Relaxed structures: Ta(110) on Ti2N(111) (anti-rutile structure)

The metal film is strained to fit the substrate, and the learned potential PET-MAD placed it. DFT then relaxed the substrate's upper half and the film's two nearest planes, with the rest of the film rigid.

The substrate's slab alone (16 N and 32 Ti atoms), relaxed in r2SCAN+rVV10:
48
Lattice="5.7764 0 0 -2.6216 11.1137 0 0 0 27.3881" pbc="T T F"
N 1.325 1.003 5.5
N 2.902 6.56 5.5
Ti 2.951 2.21 5.558
Ti -1.248 7.767 5.558
Ti 0.097 2.614 5.78
Ti 4.093 4.924 5.756
Ti 1.674 8.171 5.78
Ti -0.106 10.481 5.756
Ti 1.266 5.348 5.914
Ti 2.843 10.905 5.914
N 4.2 3.179 6.795
N 0.001 8.736 6.795
Ti 1.385 1.049 7.737
Ti 2.963 6.606 7.737
Ti 4.272 1.461 7.94
Ti 2.549 3.717 7.915
N 1.295 5.35 7.95
Ti 0.073 7.018 7.94
Ti -1.65 9.274 7.915
N 2.872 10.907 7.95
Ti -0.355 4.132 8.15
Ti 1.222 9.689 8.15
N 2.622 1.981 9.091
N -1.577 7.538 9.091
Ti 1.422 5.349 10.008
Ti 2.999 10.906 10.008
Ti 0.918 2.488 10.158
N -0.259 4.174 10.23
Ti 2.495 8.045 10.158
N 1.319 9.73 10.23
Ti 2.734 0.312 10.333
Ti 4.311 5.869 10.333
Ti 3.797 3.015 10.402
Ti -0.402 8.572 10.402
N 0.916 0.872 11.377
N 2.494 6.428 11.377
Ti 4.879 1.288 12.312
Ti -0.188 4.096 12.278
Ti 0.68 6.845 12.312
Ti 1.39 9.653 12.278
Ti 2.891 4.781 12.496
Ti -1.308 10.338 12.496
Ti 2.164 1.947 12.594
N 3.877 3.029 12.611
Ti 3.742 7.504 12.594
N -0.322 8.586 12.611
N 3.144 0.238 12.673
N -1.055 5.795 12.673

The strained film alone (32 Ta atoms), relaxed in r2SCAN+rVV10:
32
Lattice="5.7764 0 0 -2.6216 11.1137 0 0 0 27.3881" pbc="T T F"
Ta 1.446 0.686 15.104
Ta 4.007 2.075 15.104
Ta 0.791 3.465 15.104
Ta 3.351 4.854 15.104
Ta 0.136 6.243 15.104
Ta 2.696 7.632 15.104
Ta -0.52 9.021 15.104
Ta 2.04 10.411 15.104
Ta -0.162 1.381 17.252
Ta 2.398 2.77 17.252
Ta -0.818 4.159 17.252
Ta 1.743 5.548 17.252
Ta -1.473 6.938 17.252
Ta 1.087 8.327 17.252
Ta -2.129 9.716 17.252
Ta 0.432 11.105 17.252
Ta 1.446 0.687 19.513
Ta 4.006 2.076 19.513
Ta 0.79 3.465 19.513
Ta 3.351 4.854 19.513
Ta 0.135 6.244 19.513
Ta 2.696 7.633 19.513
Ta -0.52 9.022 19.513
Ta 2.04 10.411 19.513
Ta -0.162 1.381 21.843
Ta 2.398 2.771 21.843
Ta -0.818 4.16 21.843
Ta 1.743 5.549 21.843
Ta -1.473 6.938 21.843
Ta 1.088 8.327 21.843
Ta -2.128 9.716 21.843
Ta 0.432 11.106 21.843
